Relaxed surfaces of As5F3 (P-3)

Miller indices refer to the conventional cell with roughly a = 7.2 Å, c = 8.3 Å. A slab's termination, or an adsorbate's site, needn't be the most stable one. Unless it was free, the lattice is the bulk crystal's, which may come from another functional.

A (0001) slab (20 As and 12 F atoms), relaxed in r2SCAN+rVV10 with the first 16 atoms held:
32
Lattice="7.0916 0 0 -3.5458 6.1415 0 0 0 28.2441" pbc="T T F"
As 1.752 1.026 11.238
As 5.327 1.004 11.238
As 3.559 4.111 11.238
As 0 4.094 11.291
As -0.013 2.031 12.64
As 3.546 2.047 12.587
As -1.781 5.137 12.64
As 1.794 5.115 12.64
F 4.427 0.868 15.604
F 2.084 1.873 15.604
F 4.126 3.4 15.604
As 0 4.094 16.013
As 3.546 2.047 16.529
F -0.58 2.742 16.938
F 1.461 4.268 16.938
F -0.881 5.273 16.938
F 4.373 0.836 6.814
F 2.083 1.936 6.814
F 4.181 3.369 6.814
As 0 4.094 7.324
As 3.546 2.047 7.741
F -0.565 2.736 8.245
F 1.459 4.284 8.245
F -0.893 5.263 8.245
As 1.765 1.027 19.932
As 5.32 1.015 19.932
As 3.552 4.1 19.932
As 0 4.094 19.963
As -0.006 2.037 21.318
As 3.546 2.047 21.3
As -1.779 5.128 21.318
As 1.785 5.118 21.318

A (0001) slab (20 As and 12 F atoms), relaxed in r2SCAN+rVV10:
32
Lattice="7.0916 0 0 -3.5458 6.1415 0 0 0 31.7232" pbc="T T F"
As 0 4.094 6.815
F -0.728 2.804 7.684
F 1.482 4.109 7.684
F -0.754 5.37 7.684
As 1.757 1.026 10.821
As 5.324 1.008 10.821
As 3.556 4.107 10.821
As 0 4.094 10.871
As -0.011 2.032 12.219
As 3.546 2.047 12.172
As -1.781 5.135 12.219
As 1.791 5.116 12.219
F 4.427 0.869 15.196
F 2.085 1.873 15.196
F 4.125 3.4 15.196
As 0 4.094 15.603
As 3.546 2.047 16.12
F -0.58 2.742 16.528
F 1.461 4.269 16.528
F -0.882 5.272 16.528
As 1.754 1.025 19.504
As 5.326 1.007 19.504
As 3.557 4.109 19.504
As 0 4.094 19.551
As -0.011 2.035 20.902
As 3.546 2.047 20.853
As -1.778 5.133 20.902
As 1.789 5.115 20.902
F 4.299 0.771 24.039
F 2.064 2.033 24.039
F 4.274 3.338 24.039
As 3.546 2.047 24.908
